Relaxed structures from a DFT study of interstitial H near the interface of ZrO2/SiO2 on Si(001)

They can include metastable forms and reference structures, such as a clean host or a free molecule. Learned potentials proposed many of the starting structures, and made any amorphous part.

A periodic cell (H5O130Si122Zr33, charge -1), relaxed in r2SCAN:
290
Lattice="10.8885 0 0 0 10.8885 0 1.0815 -0.3679 38.1182" pbc="T T T"
O 2.863 2.74 0.139
O 8.326 8.122 0.199
Si 4.042 3.866 0.296
Si 9.466 9.282 0.287
Si 1.603 1.743 0.431
Si 2.008 7.055 0.402
Si 4.107 9.391 0.433
Si 7.208 6.984 0.514
Si 7.519 1.809 0.586
Si 9.192 3.588 0.62
Si 2.836 0.061 1.627
Si 0.248 8.16 1.563
Si 8.49 0.033 1.735
Si 5.682 2.793 1.665
Si 3.04 5.471 1.737
Si 8.318 5.397 1.81
Si 5.64 8.206 1.76
Si 0.113 2.775 1.868
Si 4.28 1.39 2.991
Si 9.791 6.806 3.017
Si 1.539 9.544 3.018
Si 1.571 4.168 3.089
Si 4.352 6.814 3.148
Si 7.041 9.585 3.066
Si 9.794 1.307 3.212
Si 6.936 4.115 3.172
Si 5.637 0.041 4.403
Si 2.938 2.75 4.396
Si 2.921 8.201 4.405
Si 8.412 8.181 4.39
Si 0.266 -0.04 4.514
Si 8.357 2.719 4.457
Si 0.224 5.503 4.459
Si 5.656 5.477 4.552
Si 1.616 1.385 5.81
Si 6.989 1.378 5.802
Si 4.262 4.092 5.823
Si 9.74 4.105 5.794
Si 1.577 6.859 5.805
Si 7.064 6.851 5.823
Si 9.745 9.51 5.819
Si 4.292 9.556 5.784
Si 8.37 0.012 7.135
Si 2.96 0.031 7.184
Si 0.221 2.743 7.152
Si 5.645 2.741 7.165
Si 2.922 5.486 7.156
Si 8.402 5.469 7.181
Si 0.216 8.173 7.191
Si 5.666 8.202 7.16
Si 9.725 1.376 8.5
Si 1.573 4.128 8.51
Si 7.006 4.108 8.516
Si 4.297 6.826 8.525
Si 1.583 9.542 8.529
Si 7.035 9.559 8.522
Si 4.322 1.387 8.555
Si 9.754 6.82 8.565
Si 5.699 0.023 9.897
Si 11.067 -0.006 9.857
Si 8.36 2.738 9.865
Si 2.96 2.8 9.863
Si 5.655 5.463 9.89
Si 11.121 5.46 9.909
Si 2.955 8.197 9.903
Si 8.373 8.193 9.9
Si 1.569 1.395 11.109
Si 9.709 4.102 11.217
Si 7.027 1.393 11.282
Si 4.302 4.137 11.299
Si 1.591 6.831 11.268
Si 6.988 6.846 11.25
Si 4.378 9.53 11.256
Si 9.712 9.555 11.292
Si 2.98 0.097 12.433
Si 11.074 2.675 12.479
Si 8.357 5.487 12.573
Si 11.097 8.182 12.627
Si 8.344 0.02 12.686
Si 5.676 2.754 12.654
Si 3.013 5.576 12.67
Si 5.673 8.15 12.715
Si 1.553 4.08 13.729
Si 1.706 9.589 13.775
Si 4.291 1.339 13.96
Si 9.797 1.33 13.977
Si 7.035 4.147 13.986
Si 9.698 6.827 13.994
Si 7.027 9.56 14.127
Si 4.405 6.781 14.21
Si 2.628 2.545 15.095
Si 10.938 5.188 15.1
Si 0.591 0.175 15.173
Si 8.711 3.001 15.187
Si 3.331 8.698 15.212
Si 5.098 10.401 15.241
Si 8.218 7.979 15.49
O 1.579 1.401 15.624
O 9.878 4.059 15.71
Si 6.229 5.645 15.665
O 6.822 7.192 15.769
H 0.837 5.816 16.186
O 8.044 2.297 16.513
O 3.028 3.342 16.46
H 7.409 5.076 16.49
H 5.38 -0.057 16.643
O 11.234 10.244 16.584
O 2.518 8.624 16.69
O 5.081 5.377 16.834
O 8.924 8.161 16.984
Si 1.32 9.337 17.53
Si 7.775 2.737 18.039
Si 2.522 3.392 17.99
O 10.006 5.947 18.005
O 0.986 3.958 18.09
O 6.296 3.399 18.162
Si 5.225 4.614 18.234
Si 9.792 7.539 18.206
O 11.247 8.246 18.25
O 9.124 3.531 18.53
O 2.61 1.904 18.6
Si 10.43 4.512 18.636
O 3.711 4.235 18.733
O 2.002 10.231 18.704
O 7.586 1.428 18.959
O 5.884 5.562 19.386
Si 2.04 0.732 19.525
O 9.022 7.768 19.658
O 11.41 1.187 19.915
O 6.638 10.09 20.026
O 10.683 4.751 20.22
Si 7.531 0.551 20.29
O 9.093 0.199 20.613
O 2.914 0.572 20.882
Si 6.355 5.17 20.878
Si 10.391 0.989 21.125
O 7.81 4.543 21.166
Si 9.198 7.999 21.253
Zr 5.964 8.79 21.328
O 5.286 4.114 21.528
O 7.014 1.26 21.649
O 6.334 6.638 21.596
O 10.374 8.954 21.642
Zr 9.726 4.455 21.849
O 3.264 5.736 21.758
O 10.047 2.39 21.939
O 4.12 8.22 21.989
O 9.331 6.595 22.118
O 7.842 8.572 22.062
O 2.827 3.134 22.217
Si 3.89 4.335 22.271
O 1.528 7.636 22.261
O 11.101 0.277 22.408
Si 3.005 7.152 22.475
O 5.359 10.283 22.617
Zr 3.131 1.008 22.794
O 11.297 4.804 23.209
Zr 0.679 9.206 23.204
Zr 7.58 6.616 23.383
O 2.576 9.939 23.366
Zr 6.576 0.865 23.557
O 4.87 1.94 23.651
O 1.619 1.794 23.852
O 3.86 4.551 23.932
O 6.463 4.994 23.937
Zr 10.434 1.527 24.038
O 8.858 4.864 24.011
O 8.412 1.985 24.061
O 3.334 7.168 24.143
O 5.884 7.603 24.143
Zr 1.847 3.816 24.235
Zr 4.44 9.186 24.208
Zr 10.422 6.012 24.82
O 11.457 7.824 24.789
O 10.631 10.593 24.836
O 8.72 7.45 24.86
O 6.247 10.147 24.939
Zr 7.525 3.609 25.137
Zr 5.027 5.921 25.096
O 3.725 0.295 25.182
O 10.976 3.079 25.342
O 6.582 1.675 25.61
O 1.375 5.457 25.568
Zr 4.532 2.198 25.802
O 2.708 3.018 26.005
O 5.595 4.003 26.071
Zr 2.137 7.297 26.136
O 3.724 8.737 26.133
O 6.697 6.269 26.452
O 3.755 6.005 26.647
O 8.592 9.762 26.612
O 9.773 5.992 26.705
Zr 6.797 -0.225 26.831
Zr 8.294 7.586 26.871
Zr 10.514 10.396 26.911
O 1.473 0.774 27.001
O 8.003 3.74 27.046
O 1.295 9.119 27.007
Zr 3.043 10.453 27.02
O 9.925 1.449 27.146
Zr 0.939 2.726 27.247
O 4.722 0.888 27.462
O 6.467 8.841 27.684
Zr 6.502 4.903 28.028
O 9.985 7.965 28.117
O 1.867 6.843 28.195
O 7.273 1.124 28.306
O 10.397 3.924 28.33
Zr 8.901 2.475 28.549
O 2.249 3.753 28.458
O 4.901 3.67 28.618
Zr 3.363 5.459 28.649
O 8.03 6.186 28.686
Zr 9.968 5.877 28.881
O 5.211 6.394 29
O 2.827 9.646 29.007
O 10.618 10.338 29.031
Zr 0.85 8.521 29.131
Zr 5.605 1.857 29.356
O 0.868 1.878 29.528
Zr 5.777 8.337 29.541
O 7.303 3.453 29.563
O 5.41 10.507 29.84
O 3.708 1.497 30.03
O 11.04 6.978 30.278
Zr 2.331 2.959 30.37
O 9.235 1.848 30.462
O 2.852 5.113 30.538
O 7.395 8.224 30.549
Zr 3.584 10.351 30.691
Zr 10.883 0.485 30.769
O 9.556 4.647 30.919
O 4.437 8.483 31.089
O 0.981 9.383 31.051
O 5.845 2.487 31.423
Zr 7.92 3.243 31.581
O 1.946 0.89 31.794
O 1.049 3.679 31.875
Si 7.704 8.418 32.123
O 3.522 3.391 32.238
Si 10.576 4.511 32.154
O 7.068 4.949 32.251
Zr 11.171 7.906 32.337
O 9.17 7.873 32.398
O 9.869 0.062 32.477
O 2.418 7.222 32.451
O 7.438 9.961 32.509
Si 4.836 2.598 32.699
Zr 2.523 5.185 32.664
O 7.814 1.709 32.832
O 11.224 5.837 32.798
O 6.512 7.593 32.948
O 3.181 9.85 32.899
Si 8.397 0.241 33.125
O 4.257 1.123 33.083
Si 2.739 0.495 33.18
O 4.737 5.943 33.173
Zr 4.076 7.977 33.179
O 9.758 3.615 33.272
Si 6.384 5.943 33.291
O 5.446 3.314 34.034
O 11.196 8.738 34.142
O 1.916 0.797 34.502
O 2.412 5.215 34.627
O 8.254 0.067 34.748
O 7.2 5.834 34.697
Si 9.982 3.451 34.929
O 3.401 7.621 35.029
O 11.507 2.896 35.267
O 8.787 2.516 35.447
O 9.251 7.479 35.433
O 3.485 2.553 35.511
O 9.642 4.924 35.492
Si 1.955 1.967 35.637
Si 5.114 2.805 35.566
Si 10.743 8.155 35.573
O 6.197 1.575 35.716
Si 8.487 6.069 35.675
Si 2.423 6.462 35.659
Si 7.811 1.25 35.76
O 11.807 6.994 35.939
O 5.442 3.816 36.803
O 10.8 9.243 36.804
O 1.87 1.273 37.097
O 2.856 5.889 37.114
O 7.858 6.01 37.169
O 8.162 0.79 37.255
H 5.835 9.59 37.335
H 10.757 3.636 37.406
O 4.107 7.886 38.067

A periodic cell (H5O130Si122Zr33, charge -1), relaxed in r2SCAN:
290
Lattice="10.8885 0 0 0 10.8885 0 1.0815 -0.3679 38.1182" pbc="T T T"
O 2.858 2.747 0.143
O 8.32 8.13 0.203
Si 4.04 3.87 0.296
Si 9.463 9.286 0.287
Si 1.6 1.748 0.433
Si 2.006 7.061 0.401
Si 4.104 9.398 0.431
Si 7.204 6.988 0.515
Si 7.517 1.814 0.586
Si 9.188 3.595 0.62
Si 2.832 0.067 1.628
Si 0.246 8.165 1.563
Si 8.489 0.039 1.736
Si 5.679 2.798 1.666
Si 3.038 5.477 1.738
Si 8.315 5.403 1.812
Si 5.636 8.213 1.76
Si 0.11 2.782 1.869
Si 4.276 1.396 2.993
Si 9.788 6.813 3.019
Si 1.534 9.551 3.018
Si 1.568 4.176 3.089
Si 4.347 6.823 3.148
Si 7.037 9.592 3.067
Si 9.79 1.316 3.214
Si 6.931 4.123 3.173
Si 5.634 0.049 4.405
Si 2.934 2.757 4.396
Si 2.917 8.21 4.407
Si 8.408 8.187 4.391
Si 0.262 -0.031 4.514
Si 8.352 2.728 4.46
Si 0.222 5.51 4.46
Si 5.651 5.486 4.553
Si 1.611 1.393 5.811
Si 6.984 1.387 5.805
Si 4.256 4.102 5.824
Si 9.738 4.114 5.795
Si 1.572 6.869 5.807
Si 7.061 6.857 5.826
Si 9.738 9.521 5.819
Si 4.288 9.565 5.785
Si 8.366 0.022 7.138
Si 2.956 0.041 7.185
Si 0.214 2.748 7.154
Si 5.64 2.753 7.166
Si 2.915 5.494 7.158
Si 8.402 5.477 7.185
Si 0.209 8.184 7.191
Si 5.665 8.213 7.159
Si 9.722 1.381 8.508
Si 1.559 4.14 8.51
Si 7.012 4.107 8.518
Si 4.299 6.833 8.518
Si 1.572 9.557 8.53
Si 7.029 9.572 8.526
Si 4.314 1.403 8.556
Si 9.744 6.839 8.57
Si 5.699 0.047 9.898
Si 11.06 0.002 9.873
Si 8.355 2.732 9.882
Si 2.941 2.808 9.861
Si 5.668 5.475 9.88
Si 11.098 5.464 9.91
Si 2.952 8.206 9.885
Si 8.372 8.22 9.913
Si 1.544 1.422 11.123
Si 9.697 4.103 11.232
Si 1.582 6.845 11.244
Si 4.355 9.56 11.232
Si 7.043 1.372 11.314
Si 4.326 4.128 11.269
Si 7 6.851 11.254
Si 9.701 9.576 11.326
Si 2.959 0.114 12.428
Si 11.028 2.668 12.515
Si 5.679 2.753 12.649
Si 2.993 5.546 12.601
Si 8.348 5.484 12.598
Si 11.1 8.183 12.623
Si 5.686 8.208 12.671
Si 8.373 0.048 12.773
Si 1.571 4.073 13.697
Si 1.633 9.658 13.77
Si 4.289 1.34 13.948
Si 7.012 4.138 14.01
Si 9.741 6.802 13.997
Si 9.681 1.502 14.097
Si 4.242 6.942 14.082
Si 7.019 9.528 14.173
Si 2.626 2.538 15.08
Si 11.046 5.203 15.117
Si 0.497 0.254 15.172
Si 3.257 8.81 15.221
Si 5.851 5.76 15.309
Si 5.093 10.421 15.255
Si 8.627 3.272 15.515
Si 8.222 7.869 15.483
O 1.584 1.4 15.621
O 10.137 3.988 15.757
O 6.992 6.843 15.762
H 0.966 5.903 16.149
O 3.043 3.346 16.433
H 8.008 4.365 16.449
O 8.204 2.063 16.602
O 11.178 10.283 16.575
H 5.351 -0.034 16.66
O 5.181 5.324 16.736
O 2.468 8.667 16.69
O 8.872 8.106 16.99
Si 1.26 9.384 17.525
Si 7.845 2.7 18.047
Si 2.573 3.402 17.976
O 10.032 5.93 18.004
O 6.36 3.381 18.067
O 1.052 3.984 18.116
Si 5.307 4.594 18.156
Si 9.775 7.517 18.208
O 11.204 8.275 18.236
O 2.665 1.92 18.605
O 9.198 3.483 18.588
Si 10.477 4.502 18.647
O 3.79 4.249 18.666
O 1.96 10.267 18.695
O 7.548 1.48 19.06
O 5.959 5.542 19.314
Si 2.059 0.76 19.525
O 9.016 7.741 19.665
O 11.445 1.252 19.931
O 6.66 10.08 20.049
O 10.724 4.772 20.23
Si 7.562 0.533 20.327
O 9.138 0.187 20.579
Si 6.371 5.175 20.834
O 2.937 0.563 20.875
Si 10.412 0.998 21.119
O 7.821 4.552 21.162
Si 9.203 7.988 21.257
Zr 5.969 8.79 21.35
O 5.288 4.129 21.48
O 6.335 6.639 21.556
O 10.376 8.949 21.64
O 7.082 1.201 21.718
O 3.259 5.732 21.746
Zr 9.739 4.451 21.836
O 10.042 2.385 21.946
O 4.117 8.215 21.979
O 9.345 6.587 22.125
O 7.85 8.558 22.073
O 2.852 3.122 22.201
Si 3.902 4.335 22.249
O 1.527 7.632 22.259
O 11.115 0.275 22.398
Si 3.005 7.147 22.468
O 5.339 10.289 22.638
Zr 3.156 0.999 22.789
O 11.305 4.791 23.205
Zr 0.682 9.204 23.201
Zr 7.581 6.597 23.366
O 2.58 9.935 23.369
Zr 6.584 0.838 23.602
O 4.887 1.937 23.667
O 1.636 1.789 23.842
O 3.871 4.551 23.912
O 6.466 4.982 23.928
Zr 10.445 1.524 24.031
O 8.863 4.849 24.006
O 8.424 1.974 24.093
O 3.333 7.163 24.138
O 5.882 7.59 24.117
Zr 1.862 3.809 24.226
Zr 4.434 9.175 24.215
Zr 10.424 6.004 24.809
O 11.456 7.82 24.787
O 10.637 10.59 24.832
O 8.712 7.432 24.851
O 6.25 10.118 24.961
Zr 7.533 3.601 25.134
Zr 5.03 5.913 25.087
O 3.735 0.284 25.19
O 10.99 3.069 25.337
O 6.588 1.657 25.637
O 1.378 5.449 25.56
Zr 4.538 2.188 25.815
O 2.717 3.016 26.001
O 5.599 3.994 26.063
Zr 2.135 7.287 26.133
O 3.724 8.723 26.139
O 6.695 6.262 26.446
O 3.757 5.993 26.641
O 8.597 9.753 26.615
O 9.778 5.986 26.698
Zr 6.8 -0.238 26.851
Zr 8.297 7.574 26.863
Zr 10.518 10.394 26.907
O 1.48 0.769 27
O 8.006 3.733 27.047
O 1.296 9.113 27.007
Zr 3.046 10.442 27.024
O 9.932 1.446 27.15
Zr 0.943 2.721 27.241
O 4.724 0.875 27.474
O 6.475 8.824 27.693
Zr 6.503 4.894 28.021
O 9.987 7.953 28.117
O 1.866 6.833 28.193
O 7.281 1.112 28.321
O 10.403 3.919 28.328
O 2.254 3.742 28.457
Zr 8.906 2.471 28.551
O 4.905 3.655 28.608
Zr 3.363 5.451 28.644
O 8.032 6.177 28.679
Zr 9.971 5.872 28.877
O 5.212 6.381 29
O 2.826 9.637 29.011
O 10.619 10.331 29.03
Zr 0.849 8.514 29.13
Zr 5.608 1.851 29.36
O 0.87 1.87 29.531
Zr 5.78 8.321 29.546
O 7.304 3.447 29.564
O 5.413 10.493 29.842
O 3.712 1.489 30.037
O 11.04 6.971 30.279
Zr 2.333 2.951 30.371
O 9.238 1.845 30.465
O 2.856 5.105 30.537
O 7.398 8.21 30.555
Zr 3.588 10.342 30.692
Zr 10.884 0.478 30.769
O 9.555 4.643 30.918
O 4.437 8.472 31.092
O 0.978 9.377 31.052
O 5.845 2.485 31.425
Zr 7.921 3.24 31.581
O 1.947 0.885 31.796
O 1.05 3.675 31.873
Si 7.705 8.411 32.129
O 3.52 3.385 32.241
Si 10.576 4.506 32.152
O 7.07 4.945 32.254
Zr 11.171 7.9 32.337
O 9.17 7.866 32.405
O 9.869 0.058 32.478
O 2.418 7.217 32.452
O 7.439 9.955 32.511
Si 4.836 2.594 32.701
Zr 2.523 5.18 32.662
O 7.814 1.705 32.833
O 11.224 5.831 32.798
O 3.184 9.845 32.9
O 6.512 7.588 32.954
Si 8.397 0.237 33.126
O 4.258 1.119 33.087
Si 2.741 0.49 33.181
O 4.737 5.938 33.175
Zr 4.077 7.971 33.18
O 9.758 3.611 33.272
Si 6.384 5.938 33.294
O 5.446 3.312 34.035
O 11.198 8.734 34.142
O 1.918 0.792 34.504
O 2.411 5.212 34.628
O 8.253 0.065 34.749
O 7.2 5.829 34.701
Si 9.982 3.449 34.928
O 3.4 7.618 35.031
O 11.507 2.893 35.267
O 8.786 2.515 35.447
O 9.251 7.477 35.435
O 3.484 2.551 35.514
O 9.642 4.921 35.492
Si 1.955 1.964 35.637
Si 5.113 2.804 35.567
Si 10.743 8.153 35.573
O 6.197 1.574 35.718
Si 8.487 6.066 35.677
Si 2.422 6.46 35.658
Si 7.81 1.248 35.76
O 11.806 6.992 35.942
O 5.441 3.817 36.804
O 10.799 9.243 36.804
O 1.868 1.274 37.099
O 2.856 5.89 37.115
O 7.86 6.009 37.172
O 8.161 0.791 37.257
H 5.831 9.598 37.333
H 10.752 3.644 37.406
O 4.105 7.893 38.066

A periodic cell (H5O130Si122Zr33, charge -1), relaxed in r2SCAN:
290
Lattice="10.8885 0 0 0 10.8885 0 1.0815 -0.3679 38.1182" pbc="T T T"
O 2.827 2.767 0.133
O 8.285 8.149 0.188
Si 4.01 3.888 0.295
Si 9.431 9.303 0.282
Si 1.571 1.766 0.429
Si 1.969 7.075 0.402
Si 4.06 9.415 0.415
Si 7.172 7.006 0.506
Si 7.485 1.834 0.584
Si 9.151 3.614 0.61
Si 2.796 0.084 1.619
Si 0.207 8.181 1.557
Si 8.454 0.057 1.726
Si 5.644 2.815 1.661
Si 3.005 5.495 1.732
Si 5.596 8.232 1.738
Si 8.278 5.421 1.804
Si 0.073 2.801 1.854
Si 4.236 1.415 2.981
Si 9.746 6.833 3.009
Si 1.494 9.57 3.008
Si 6.991 9.615 3.043
Si 1.526 4.196 3.073
Si 4.31 6.845 3.134
Si 9.752 1.336 3.2
Si 6.892 4.143 3.166
Si 5.591 0.065 4.387
Si 8.314 2.745 4.446
Si 2.89 2.777 4.378
Si 0.18 5.527 4.444
Si 2.877 8.228 4.392
Si 8.357 8.213 4.364
Si 0.219 -0.01 4.501
Si 5.609 5.51 4.54
Si 1.564 1.419 5.793
Si 6.94 1.403 5.785
Si 4.208 4.124 5.803
Si 9.695 4.134 5.778
Si 1.528 6.886 5.786
Si 7.011 6.894 5.803
Si 9.685 9.541 5.793
Si 4.243 9.587 5.769
Si 8.316 0.037 7.121
Si 5.593 2.773 7.136
Si 11.06 2.772 7.142
Si 2.868 5.513 7.141
Si 8.351 5.508 7.145
Si 2.906 0.063 7.159
Si 5.614 8.24 7.151
Si 11.041 8.199 7.155
Si 4.269 1.421 8.523
Si 9.669 1.405 8.482
Si 6.959 4.149 8.469
Si 1.52 4.161 8.505
Si 4.242 6.854 8.503
Si 9.694 6.85 8.537
Si 1.511 9.572 8.482
Si 6.98 9.595 8.523
Si 11.005 0.009 9.83
Si 2.914 2.824 9.843
Si 8.296 2.784 9.824
Si 2.874 8.228 9.847
Si 5.639 0.082 9.883
Si 5.618 5.493 9.854
Si 11.042 5.489 9.893
Si 8.322 8.212 9.887
Si 1.51 1.414 11.068
Si 9.636 4.122 11.206
Si 1.496 6.887 11.231
Si 6.933 6.863 11.239
Si 4.287 9.561 11.183
Si 6.977 1.47 11.258
Si 4.285 4.158 11.265
Si 9.632 9.596 11.276
Si 2.921 0.124 12.395
Si 11.006 2.67 12.441
Si 8.198 0.015 12.636
Si 8.297 5.499 12.594
Si 2.912 5.566 12.562
Si 11.019 8.234 12.63
Si 5.642 8.266 12.622
Si 5.636 2.803 12.688
Si 1.56 4.028 13.665
Si 1.631 9.652 13.759
Si 4.268 1.308 13.934
Si 9.708 1.302 13.897
Si 9.699 6.795 13.986
Si 4.179 6.956 14
Si 6.995 4.19 14.091
Si 7.077 9.429 14.095
Si 10.979 5.133 15.03
Si 2.623 2.511 15.057
Si 0.51 0.217 15.178
Si 8.734 2.962 15.19
Si 3.273 8.82 15.196
Si 5.154 10.377 15.152
Si 5.751 5.864 15.321
O 1.503 1.449 15.614
O 9.96 3.968 15.648
O 6.729 7.136 15.716
Si 8.354 7.032 15.885
H 0.842 5.759 16.146
O 3.091 3.318 16.404
H 8.436 5.629 16.387
H 5.376 -0.077 16.567
O 8.21 2.213 16.556
O 11.201 10.289 16.606
O 2.486 8.678 16.678
O 5.141 5.409 16.771
O 8.901 7.925 17.156
Si 1.303 9.393 17.542
Si 2.673 3.348 17.959
O 6.551 3.574 17.994
Si 7.934 2.734 18.052
O 1.155 3.921 18.143
Si 5.366 4.657 18.163
O 10.247 5.91 18.179
O 11.264 8.307 18.31
Si 9.888 7.473 18.354
O 2.772 1.865 18.576
O 9.304 3.48 18.55
O 3.893 4.173 18.668
Si 10.617 4.442 18.732
O 2.009 10.261 18.719
O 7.56 1.522 19.041
O 5.956 5.596 19.358
Si 2.138 0.754 19.536
O 9.098 7.701 19.781
O 0.654 1.3 19.955
O 6.752 10.092 20.054
Si 7.631 0.56 20.317
O 10.83 4.625 20.325
O 9.221 0.246 20.531
O 3.02 0.563 20.883
Si 6.409 5.195 20.86
Si 10.493 1.024 21.127
O 7.869 4.565 21.136
Zr 6.022 8.802 21.346
Si 9.242 7.987 21.361
O 5.332 4.142 21.506
O 6.39 6.648 21.6
O 7.154 1.216 21.714
O 10.379 8.989 21.733
O 3.295 5.742 21.761
Zr 9.759 4.442 21.897
O 10.078 2.38 21.985
O 4.177 8.217 21.997
O 7.875 8.561 22.136
O 2.886 3.131 22.207
O 9.396 6.586 22.218
Si 3.936 4.342 22.263
O 1.576 7.663 22.255
O 11.203 0.296 22.4
Si 3.047 7.161 22.479
O 5.414 10.281 22.638
Zr 3.186 1.017 22.798
O 11.333 4.8 23.24
Zr 0.742 9.224 23.237
Zr 7.601 6.608 23.429
O 2.643 9.947 23.378
Zr 6.632 0.847 23.602
O 4.926 1.932 23.665
O 1.678 1.806 23.869
O 3.901 4.551 23.927
O 6.492 4.98 23.95
Zr 10.486 1.53 24.048
O 8.887 4.847 24.049
O 8.461 1.979 24.112
O 3.365 7.168 24.149
O 5.912 7.589 24.172
Zr 4.482 9.184 24.228
Zr 1.894 3.822 24.253
Zr 10.452 6.018 24.833
O 11.497 7.826 24.8
O 10.676 10.593 24.841
O 8.747 7.448 24.891
O 6.286 10.132 24.967
Zr 5.052 5.908 25.113
O 3.768 0.294 25.206
Zr 7.558 3.6 25.165
O 11.02 3.071 25.355
O 6.616 1.662 25.644
O 1.405 5.458 25.586
Zr 4.564 2.188 25.822
O 2.749 3.025 26.023
O 5.623 3.994 26.087
O 3.753 8.735 26.148
Zr 2.168 7.296 26.154
O 6.727 6.258 26.464
O 8.623 9.762 26.633
O 3.783 6.001 26.661
O 9.808 5.992 26.722
Zr 6.829 -0.229 26.864
Zr 8.32 7.582 26.897
Zr 10.544 10.401 26.925
O 1.504 0.774 27.008
O 1.321 9.119 27.02
Zr 3.071 10.45 27.039
O 8.031 3.737 27.072
O 9.953 1.45 27.16
Zr 0.967 2.725 27.261
O 4.749 0.887 27.487
O 6.494 8.833 27.702
Zr 6.527 4.9 28.046
O 10.01 7.961 28.137
O 1.898 6.845 28.211
O 7.303 1.117 28.335
O 10.427 3.921 28.344
O 2.273 3.749 28.472
Zr 8.931 2.473 28.57
O 4.923 3.671 28.631
Zr 3.388 5.454 28.666
O 8.055 6.183 28.7
Zr 9.993 5.872 28.897
O 5.234 6.391 29.016
O 2.848 9.648 29.023
O 10.64 10.338 29.039
Zr 0.872 8.519 29.145
Zr 5.625 1.858 29.372
O 0.882 1.874 29.534
O 7.323 3.448 29.577
Zr 5.788 8.335 29.556
O 5.43 10.507 29.856
O 3.725 1.499 30.041
O 11.066 6.973 30.291
Zr 2.341 2.956 30.383
O 9.257 1.852 30.483
O 2.865 5.112 30.55
O 7.408 8.219 30.556
Zr 3.604 10.356 30.706
Zr 10.897 0.482 30.783
O 9.565 4.654 30.918
O 4.446 8.482 31.101
O 0.987 9.383 31.064
O 5.852 2.494 31.433
Zr 7.93 3.246 31.595
O 1.957 0.892 31.798
O 1.052 3.679 31.88
Si 7.711 8.412 32.133
O 3.521 3.388 32.248
Si 10.581 4.514 32.157
O 7.068 4.952 32.247
Zr 11.176 7.906 32.347
O 9.175 7.862 32.404
O 9.874 0.06 32.486
O 2.42 7.224 32.459
O 7.446 9.955 32.516
Si 4.84 2.601 32.707
Zr 2.526 5.187 32.672
O 7.815 1.704 32.834
O 11.228 5.836 32.808
O 3.188 9.852 32.908
O 6.512 7.592 32.952
Si 8.401 0.238 33.132
O 4.264 1.123 33.088
Si 2.745 0.497 33.188
O 4.734 5.943 33.174
Zr 4.078 7.977 33.19
O 9.748 3.62 33.267
Si 6.381 5.942 33.29
O 5.444 3.325 34.038
O 11.19 8.751 34.143
O 1.91 0.801 34.501
O 2.407 5.218 34.633
O 7.194 5.83 34.695
O 8.247 0.07 34.753
Si 9.97 3.458 34.927
O 3.396 7.622 35.035
O 11.496 2.902 35.256
O 8.771 2.525 35.44
O 9.24 7.486 35.426
O 3.473 2.561 35.504
O 9.634 4.932 35.486
Si 1.942 1.975 35.632
Si 5.101 2.814 35.568
Si 10.73 8.166 35.572
O 6.182 1.582 35.712
Si 8.478 6.075 35.672
Si 2.409 6.468 35.663
Si 7.795 1.258 35.757
O 11.793 7.004 35.934
O 5.423 3.829 36.802
O 10.78 9.256 36.799
O 1.847 1.285 37.09
O 2.829 5.894 37.119
O 7.841 6.019 37.161
O 8.139 0.804 37.254
H 5.78 9.615 37.313
H 10.711 3.66 37.393
O 4.056 7.912 38.055
